Relaxed surfaces of NaSbF6 (R-3)

Miller indices refer to the conventional cell with roughly a = 5.3 Å, c = 14.8 Å. A slab's termination, or an adsorbate's site, needn't be the most stable one. Unless it was free, the lattice is the bulk crystal's, which may come from another functional.

A (01-12) slab (18 F, 3 Na and 3 Sb atoms), relaxed in r2SCAN:
24
Lattice="5.3144 0 0 0 5.8182 0 0 0 26.1538" pbc="T T F"
F 4.656 0.298 7.392
F 0.923 2.082 8.639
F 1.552 5.287 8.688
Sb 0.011 0.486 9.126
Na 2.648 3.403 9.212
F 3.809 1.525 9.611
F 4.437 4.708 9.651
F 0.661 0.687 10.897
F 1.951 3.673 11.332
F 4.185 2.877 12.566
F 3.519 5.478 12.558
Na 0 0.964 13.077
Sb 2.657 3.873 13.077
F 1.796 2.269 13.596
F 1.13 4.87 13.587
F 3.363 4.073 14.822
F 4.653 1.241 15.257
F 1.506 0.403 16.543
F 0.877 3.039 16.503
Na 2.667 4.343 16.941
Sb 5.303 1.442 17.028
F 3.762 2.459 17.466
F 4.391 5.665 17.514
F 0.658 1.63 18.762

A (11-26) slab (36 F, 6 Na and 6 Sb atoms), relaxed in r2SCAN:
48
Lattice="7.88 0 0 -3.5841 8.4783 0 0 0 26.6503" pbc="T T F"
F 4.241 2.993 7.295
F 5.09 0.434 7.563
F 6.593 2.43 8.507
Sb 4.772 1.877 8.702
Na 0.866 2.093 8.854
F 2.952 1.357 8.966
F 1.377 4.175 9.328
F 0.422 6.686 9.305
F 4.504 3.336 9.906
F 5.288 0.845 10.213
F 2.839 6.124 10.411
Sb 1.047 5.525 10.626
Na 4.972 5.386 10.659
F -0.715 4.845 10.858
F 0.456 1.546 10.983
F -2.243 7.522 11.118
F 1.653 4.329 11.972
F 0.756 6.832 11.968
F 2.829 1.058 12.123
Sb 1.065 0.427 12.387
Na 5.007 0.467 12.432
F 3.594 8.289 12.656
F 4.742 5.087 12.878
F 5.656 2.574 13.005
F 0.775 1.81 13.646
F -1.894 7.776 13.772
F -0.747 4.574 13.995
Na 1.425 3.918 14.218
Sb 5.366 3.958 14.263
F 3.603 3.326 14.528
F 4.779 0.055 14.678
F 2.091 6.031 14.682
F 5.09 5.34 15.532
F 5.975 2.839 15.667
F 3.563 8.018 15.792
Sb 1.8 7.338 16.025
Na -2.124 7.477 15.991
F 0.008 6.738 16.239
F 1.144 3.539 16.437
F 1.928 1.048 16.744
F 5.055 0.209 17.322
F 2.426 6.177 17.346
F 3.479 3.028 17.684
Na 5.566 2.292 17.796
Sb 1.66 2.507 17.948
F -0.162 1.954 18.144
F 1.341 3.951 19.087
F 2.19 1.391 19.355

A (2-1-16) slab (36 F, 6 Na and 6 Sb atoms), relaxed in r2SCAN:
48
Lattice="7.88 0 0 -3.5841 8.4783 0 0 0 27.5744" pbc="T T F"
F 4.333 6.665 7.35
F 0.881 0.241 8.913
F -1.453 6.351 9.018
Sb 4.62 6.953 9.174
F 0.048 3.29 9.265
Na 0.674 6.853 9.343
F 2.794 7.489 9.37
F 4.08 5.159 9.536
F 0.972 5.234 10.817
F 2.144 2.841 10.911
F 0.042 8.241 10.976
Sb 0.356 3.454 11.1
Na 4.269 3.587 11.116
F -3.022 7.153 11.053
F -1.424 4.086 11.339
F -0.248 1.69 11.436
F 4.55 1.764 12.461
F 2.129 7.835 12.589
Sb 3.952 0.004 12.829
F 3.586 4.744 12.902
Na -3.567 8.439 12.861
F 0.642 3.699 12.959
F 2.187 0.638 13.071
F -0.239 6.725 13.187
F 4.535 6.75 14.387
F 5.693 4.359 14.503
F 7.238 1.298 14.615
F 4.294 0.253 14.673
Na -0.017 5.036 14.713
Sb 3.928 4.993 14.745
F 2.167 5.64 14.985
F 3.33 3.233 15.113
F 0.248 3.306 16.139
F 1.424 0.911 16.235
Na 3.611 1.41 16.458
Sb -0.356 1.543 16.474
F -0.562 6.322 16.521
F 4.254 5.234 16.599
F 5.736 2.155 16.663
F 3.324 8.241 16.758
F 0.216 8.316 18.038
F 1.502 5.986 18.204
Na 3.622 6.622 18.232
F -0.048 1.707 18.31
Sb -0.325 6.522 18.401
F -2.131 7.124 18.556
F -0.881 4.756 18.661
F -0.037 6.81 20.224

A (11-20) slab (24 F, 4 Na and 4 Sb atoms), relaxed in r2SCAN:
32
Lattice="5.8182 0 0 0.9641 7.8208 0 0 0 25.8692" pbc="T T F"
F 3.853 0.361 7.283
F 1.277 0.476 8.088
F 3.635 5.965 8.288
Sb 3.873 7.779 8.843
Na 3.336 3.927 9.103
F 3.186 1.747 9.477
F 5.477 7.265 9.724
F 1.424 4.39 10.135
F 2.95 7.354 10.456
F 4.674 4.397 10.818
F 0.279 2.163 11.011
Na 0.982 7.783 11.471
Sb 6.28 3.914 11.704
F 6.478 5.685 12.336
F 2.085 3.433 12.547
F 3.923 0.482 12.635
F 5.286 3.429 13.234
F 1.306 0.477 13.323
F 3.695 6.046 13.534
Sb 3.893 7.818 14.165
Na 3.373 3.949 14.398
F 3.112 1.747 14.858
F 5.499 7.334 15.051
F 1.405 4.378 15.413
F 2.931 7.341 15.734
F 4.696 4.466 16.145
F 6.023 2.163 16.393
Na 1.019 7.804 16.766
Sb 6.3 3.953 17.027
F 0.721 5.766 17.581
F 2.114 3.434 17.782
F 5.356 3.549 18.586
